Relaxed structures: Fm-3m TiN(100) on Imm2 SrSi6N8(100)

10 cells of TiN(100) on 2 of SrSi6N8(100), with [021] along [010]; the film is strained by +1.6% and −2.1% in the plane and +0.3% along its normal. The learned potential PET-MAD placed the film on the substrate, for up to three pairs of terminations. DFT then relaxed up to 6 Å on each side of the interface, with the rest of the substrate held and the rest of the film rigid, and the same atoms of each slab alone.

The interface (140 N, 60 Si, 10 Sr and 60 Ti atoms), relaxed in r2SCAN+rVV10:
270
Lattice="0 9.2684 0 -9.6134 0 0 0 0 46.08" pbc="T T F"
N -9.262 4.637 6.895
N -4.455 4.637 6.895
N -6.465 2.546 7.714
N -1.658 2.546 7.714
Si -5.025 3.321 7.688
Si -0.218 3.321 7.688
Si -5.03 5.946 7.694
Si -0.223 5.946 7.694
N -6.464 6.727 7.714
N -1.658 6.727 7.714
Si -7.24 3.364 8.99
Si -2.433 3.364 8.99
Si -7.24 5.908 8.99
Si -2.434 5.908 8.99
N -8.914 2.849 9.076
N -4.107 2.849 9.076
N -8.914 6.42 9.08
N -4.107 6.42 9.08
Sr -4.868 9.264 9.353
Sr -0.062 9.264 9.353
N -6.558 2.812 10.534
N -1.751 2.812 10.534
N -6.556 6.452 10.536
N -1.75 6.452 10.536
Si -4.85 3.138 10.682
Si -0.044 3.138 10.682
Si -4.848 6.125 10.684
Si -0.042 6.125 10.684
N -6.997 9.266 10.714
N -2.191 9.266 10.714
N -9.308 4.631 11.338
N -4.501 4.631 11.338
Si -7.262 1.507 11.43
Si -2.456 1.507 11.43
Si -7.262 7.758 11.43
Si -2.455 7.758 11.43
N -8.972 1.814 11.586
N -4.166 1.814 11.586
N -8.972 7.451 11.589
N -4.166 7.451 11.589
Si -4.898 1.177 13.024
Si -0.091 1.177 13.024
N -6.56 1.702 13.024
N -1.753 1.702 13.024
Sr -7.21 4.634 13.024
Sr -2.404 4.634 13.024
N -6.56 7.567 13.024
N -1.753 7.567 13.024
Si -4.898 8.091 13.024
Si -0.091 8.091 13.024
N -8.967 1.829 14.456
N -4.16 1.829 14.456
N -8.967 7.439 14.456
N -4.16 7.439 14.456
Si -7.264 1.487 14.624
Si -2.457 1.487 14.624
Si -7.264 7.781 14.624
Si -2.457 7.781 14.624
N -9.346 4.634 14.662
N -4.539 4.634 14.662
N -6.942 0 15.318
N -2.136 0 15.318
Si -4.861 3.147 15.356
Si -0.054 3.147 15.356
Si -4.861 6.121 15.356
Si -0.054 6.121 15.356
N -6.564 2.805 15.524
N -1.757 2.805 15.524
N -6.564 6.463 15.524
N -1.757 6.463 15.524
Sr -4.807 0 16.956
Sr 0 0 16.956
N -8.963 2.933 16.956
N -4.156 2.933 16.956
Si -7.301 3.457 16.956
Si -2.495 3.457 16.956
Si -7.301 5.812 16.956
Si -2.495 5.812 16.956
N -8.963 6.336 16.956
N -4.156 6.336 16.956
N -6.564 2.805 18.387
N -1.757 2.805 18.387
N -6.564 6.463 18.387
N -1.757 6.463 18.387
N -6.942 0 18.593
N -2.136 0 18.593
Si -4.861 3.147 18.556
Si -0.054 3.147 18.556
Si -4.861 6.121 18.556
Si -0.054 6.121 18.556
N -9.346 4.634 19.25
N -4.539 4.634 19.25
Si -7.264 1.487 19.287
Si -2.457 1.487 19.287
Si -7.264 7.781 19.287
Si -2.457 7.781 19.287
N -8.967 1.829 19.456
N -4.16 1.829 19.456
N -8.967 7.439 19.456
N -4.16 7.439 19.456
Si -4.898 1.177 20.887
Si -0.091 1.177 20.887
N -6.56 1.702 20.887
N -1.753 1.702 20.887
Sr -7.21 4.634 20.887
Sr -2.404 4.634 20.887
N -6.56 7.567 20.887
N -1.753 7.567 20.887
Si -4.898 8.091 20.887
Si -0.091 8.091 20.887
N -8.969 1.825 22.299
N -4.162 1.827 22.314
N -8.961 7.433 22.304
N -4.154 7.46 22.314
Si -7.26 1.537 22.484
Si -2.457 1.492 22.506
Si -7.254 7.764 22.479
Si -2.446 7.762 22.507
N -9.334 4.61 22.595
N -4.464 4.66 22.627
N -7.013 0.016 23.183
Si -0.031 6.117 23.25
N -2.136 9.261 23.208
Si -0.062 3.11 23.254
Si -4.84 3.151 23.255
Si -4.836 6.161 23.267
N -1.752 2.764 23.445
N -6.555 2.854 23.366
N -6.537 6.486 23.394
N -1.731 6.467 23.424
Sr -9.452 9.22 24.444
Sr -4.94 0.021 24.626
N -8.93 2.712 24.785
N -4.131 2.78 24.83
Si -2.513 5.761 24.84
N -8.934 6.5 24.797
N -4.079 6.536 24.842
Si -7.317 3.442 24.884
Si -2.494 3.412 24.914
Si -7.248 6.015 24.955
N -6.616 2.329 26.082
N -6.469 7.12 26.117
N -1.649 2.995 26.348
N -1.741 6.128 26.321
Si -4.962 6.343 26.341
Si -4.99 3.019 26.359
Si -9.581 3.065 26.365
Si -9.604 6.094 26.389
N -8.783 4.556 26.642
N -5.19 4.699 26.629
Ti -7.08 1.586 27.853
N -9.146 2.209 27.881
N -4.328 6.927 27.926
Ti -2.34 6.053 28.201
N -5.386 0.421 28.413
Ti -6.49 7.83 28.352
Ti -1.715 3.206 28.493
Ti -8.247 4.268 28.504
N -8.23 8.823 28.453
N -2.497 1.315 28.567
N -3.401 4.156 28.643
Ti -5.348 4.959 28.588
N -7.3 5.999 28.633
N -1.515 7.901 28.577
Ti -3.417 8.791 28.641
Ti -0.534 0.422 28.651
Ti -4.379 2.193 28.655
N -6.366 3.205 28.664
N -0.633 5.077 28.695
Ti -9.224 7.017 28.667
N -0.547 0.454 30.631
N -1.512 3.199 30.637
N -6.323 7.843 30.572
N -3.475 8.76 30.616
Ti -5.453 0.436 30.661
N -7.305 1.374 30.685
Ti -2.511 1.371 30.706
N -4.412 2.281 30.699
Ti -6.325 3.199 30.718
N -8.273 4.147 30.653
Ti -3.41 4.141 30.704
N -5.373 5.062 30.674
Ti -0.622 5.085 30.684
Ti -7.323 6.007 30.7
N -2.512 6.014 30.661
N -9.216 6.933 30.704
Ti -1.517 7.836 30.703
Ti -8.194 8.809 30.663
Ti -9.163 2.295 30.777
Ti -4.418 6.895 30.756
Ti -0.567 0.434 32.73
Ti -6.342 7.856 32.738
Ti -3.453 8.777 32.725
N -5.383 0.431 32.8
Ti -7.296 1.364 32.802
N -2.488 1.365 32.825
N -9.222 2.29 32.81
Ti -4.423 2.277 32.765
N -6.34 3.211 32.837
Ti -1.53 3.213 32.759
N -3.457 4.146 32.831
Ti -8.264 4.15 32.777
Ti -5.375 5.069 32.757
N -0.575 5.07 32.828
N -7.297 6.003 32.828
Ti -2.49 6.009 32.798
Ti -9.227 6.924 32.769
N -4.42 6.926 32.803
N -1.535 7.85 32.828
N -8.259 8.784 32.805
Ti -5.379 0.437 34.93
N -0.57 0.436 34.9
N -7.299 1.363 34.9
Ti -2.495 1.364 34.93
Ti -9.225 2.291 34.93
N -4.415 2.29 34.9
Ti -6.34 3.217 34.93
N -1.531 3.217 34.9
N -8.261 4.144 34.9
Ti -3.457 4.144 34.93
N -5.377 5.07 34.9
Ti -0.573 5.071 34.93
Ti -7.302 5.998 34.93
N -2.493 5.997 34.9
N -9.222 6.924 34.9
Ti -4.418 6.925 34.93
N -6.338 7.851 34.9
Ti -1.534 7.852 34.93
Ti -8.263 8.778 34.93
N -3.454 8.778 34.9
N -5.377 0.435 37.032
Ti -0.572 0.435 37.012
Ti -7.301 1.361 37.012
N -2.493 1.362 37.032
N -9.223 2.289 37.032
Ti -4.417 2.288 37.012
N -6.338 3.216 37.032
Ti -1.533 3.215 37.012
Ti -8.263 4.142 37.012
N -3.454 4.143 37.032
Ti -5.379 5.069 37.012
N -0.571 5.069 37.032
N -7.3 5.996 37.032
Ti -2.495 5.996 37.012
Ti -9.224 6.923 37.012
N -4.416 6.923 37.032
Ti -6.34 7.849 37.012
N -1.532 7.85 37.032
N -8.261 8.777 37.032
Ti -3.456 8.776 37.012
Ti -5.376 0.434 39.015
Ti -2.492 1.361 39.015
Ti -9.222 2.288 39.015
Ti -6.338 3.215 39.015
Ti -3.454 4.142 39.015
Ti -0.57 5.069 39.015
Ti -7.299 5.995 39.015
Ti -4.415 6.922 39.015
Ti -1.531 7.849 39.015
Ti -8.26 8.776 39.015
N -0.568 0.436 39.2
N -7.298 1.363 39.2
N -4.414 2.29 39.2
N -1.53 3.217 39.2
N -8.259 4.144 39.2
N -5.375 5.071 39.2
N -2.491 5.998 39.2
N -9.22 6.924 39.2
N -6.336 7.851 39.2
N -3.452 8.778 39.2

The strained slab of Fm-3m TiN(100) alone (60 N and 60 Ti atoms), relaxed in r2SCAN+rVV10:
120
Lattice="0 9.2684 0 -9.6134 0 0 0 0 24" pbc="T T F"
N -5.372 0.424 6.671
N -2.488 1.351 6.671
N -9.217 2.278 6.671
N -6.333 3.205 6.671
N -3.449 4.132 6.671
N -0.565 5.059 6.671
N -7.295 5.985 6.671
N -4.41 6.912 6.671
N -1.527 7.839 6.671
N -8.256 8.766 6.671
Ti -0.565 0.424 6.847
Ti -7.295 1.351 6.847
Ti -4.41 2.278 6.847
Ti -1.526 3.205 6.847
Ti -8.256 4.132 6.847
Ti -5.372 5.058 6.847
Ti -2.488 5.985 6.847
Ti -9.217 6.912 6.847
Ti -6.333 7.839 6.847
Ti -3.449 8.766 6.847
N -0.565 0.424 8.826
N -7.294 1.351 8.826
N -4.41 2.278 8.826
N -1.526 3.205 8.826
N -8.255 4.132 8.826
N -5.372 5.059 8.826
N -2.487 5.985 8.826
N -9.217 6.912 8.826
N -6.333 7.839 8.826
N -3.449 8.766 8.826
Ti -5.372 0.425 8.867
Ti -2.487 1.351 8.867
Ti -9.217 2.278 8.867
Ti -6.333 3.205 8.867
Ti -3.449 4.132 8.867
Ti -0.565 5.059 8.867
Ti -7.294 5.985 8.868
Ti -4.41 6.912 8.867
Ti -1.526 7.839 8.867
Ti -8.255 8.766 8.867
Ti -0.565 0.425 10.916
Ti -7.294 1.352 10.916
Ti -4.41 2.279 10.916
Ti -1.526 3.205 10.916
Ti -8.255 4.132 10.916
Ti -5.371 5.059 10.916
Ti -2.487 5.986 10.916
Ti -9.216 6.913 10.916
Ti -6.332 7.839 10.916
Ti -3.449 8.766 10.916
N -5.371 0.425 10.977
N -2.487 1.352 10.977
N -9.216 2.278 10.977
N -6.333 3.205 10.977
N -3.449 4.132 10.977
N -0.565 5.059 10.977
N -7.294 5.986 10.977
N -4.41 6.913 10.977
N -1.526 7.84 10.977
N -8.255 8.766 10.977
N -0.563 0.425 13.045
N -7.293 1.351 13.045
N -4.409 2.278 13.045
N -1.525 3.205 13.045
N -8.254 4.132 13.045
N -5.37 5.059 13.045
N -2.486 5.986 13.045
N -9.215 6.912 13.045
N -6.331 7.839 13.045
N -3.447 8.766 13.045
Ti -5.372 0.425 13.075
Ti -2.488 1.352 13.075
Ti -9.218 2.279 13.075
Ti -6.334 3.206 13.075
Ti -3.45 4.133 13.075
Ti -0.566 5.059 13.075
Ti -7.295 5.986 13.075
Ti -4.411 6.913 13.075
Ti -1.527 7.84 13.075
Ti -8.256 8.767 13.075
N -5.37 0.424 15.177
Ti -0.565 0.423 15.157
Ti -7.295 1.35 15.157
N -2.486 1.351 15.177
N -9.216 2.277 15.177
Ti -4.41 2.277 15.157
N -6.332 3.204 15.177
Ti -1.526 3.204 15.157
Ti -8.256 4.13 15.157
N -3.448 4.131 15.177
Ti -5.372 5.057 15.157
N -0.564 5.058 15.177
N -7.293 5.985 15.177
Ti -2.488 5.984 15.157
Ti -9.217 6.911 15.157
N -4.409 6.911 15.177
Ti -6.333 7.838 15.157
N -1.525 7.838 15.177
N -8.254 8.765 15.177
Ti -3.449 8.765 15.157
Ti -5.369 0.423 17.16
Ti -2.485 1.35 17.16
Ti -9.215 2.276 17.16
Ti -6.331 3.203 17.16
Ti -3.447 4.13 17.16
Ti -0.563 5.057 17.16
Ti -7.292 5.984 17.16
Ti -4.408 6.911 17.16
Ti -1.524 7.838 17.16
Ti -8.253 8.764 17.16
N -0.561 0.425 17.345
N -7.291 1.352 17.345
N -4.407 2.279 17.345
N -1.523 3.205 17.345
N -8.252 4.132 17.345
N -5.368 5.059 17.345
N -2.484 5.986 17.345
N -9.213 6.913 17.345
N -6.329 7.84 17.345
N -3.445 8.767 17.345
